Relaxed crystal structures

K2MoCl6 (I4/mmm), relaxed in r2SCAN+U+rVV10:
{"group": "I4/mmm", "cell": {"a": 6.767, "c": 10.196}, "sites": [["K", "4d", 0, 0.5, 0.25], ["Mo", "2a", 0, 0, 0], ["Cl", "4e", 0, 0, 0.2385], ["Cl", "8h", 0.2478, 0.2478, 0]]}

WMoCl6 (P-31m), relaxed in r2SCAN+U+rVV10:
{"group": "P-31m", "cell": {"a": 6.162, "c": 6.171}, "sites": [["Mo", "1a", 0, 0, 0], ["W", "1b", 0, 0, 0.5], ["Cl", "6k", 0.3129, 0, 0.2507]]}

MoCl3 (R32), relaxed in r2SCAN+U+rVV10:
{"group": "R32", "cell": {"a": 6.137, "c": 17.456}, "sites": [["Mo", "6c", 0, 0, 0.0896], ["Cl", "9d", 0.3116, 0, 0], ["Cl", "9e", 0.6781, 0, 0.5]]}

KMoCl4 (Cmc21), relaxed in r2SCAN+U+rVV10:
{"group": "Cmc2_1", "cell": {"a": 4.972, "b": 18.377, "c": 7.021}, "sites": [["K", "4a", 0, 0.8438, 0.457], ["Mo", "4a", 0, 0.4113, 0.0193], ["Cl", "4a", 0, 0.2997, 0.2017], ["Cl", "4a", 0, 0.3428, 0.731], ["Cl", "4a", 0, 0.4679, 0.3525], ["Cl", "4a", 0, 0.9212, 0.0289]]}

MoBrCl2 (Cmcm), relaxed in r2SCAN+U+rVV10:
{"group": "Cmcm", "cell": {"a": 10.801, "b": 6.397, "c": 6.272}, "sites": [["Mo", "4a", 0, 0, 0], ["Br", "4c", 0, 0.3275, 0.25], ["Cl", "8g", 0.1549, 0.8549, 0.25]]}

Mo2IBrCl4 (Amm2), relaxed in r2SCAN+U+rVV10:
{"group": "Amm2", "cell": {"a": 6.329, "b": 10.951, "c": 6.65}, "sites": [["Mo", "4c", 0.2514, 0, 0], ["I", "2a", 0, 0, 0.3464], ["Br", "2b", 0.5, 0, 0.6822], ["Cl", "4d", 0, 0.1523, 0.8633], ["Cl", "4e", 0.5, 0.1537, 0.1357]]}
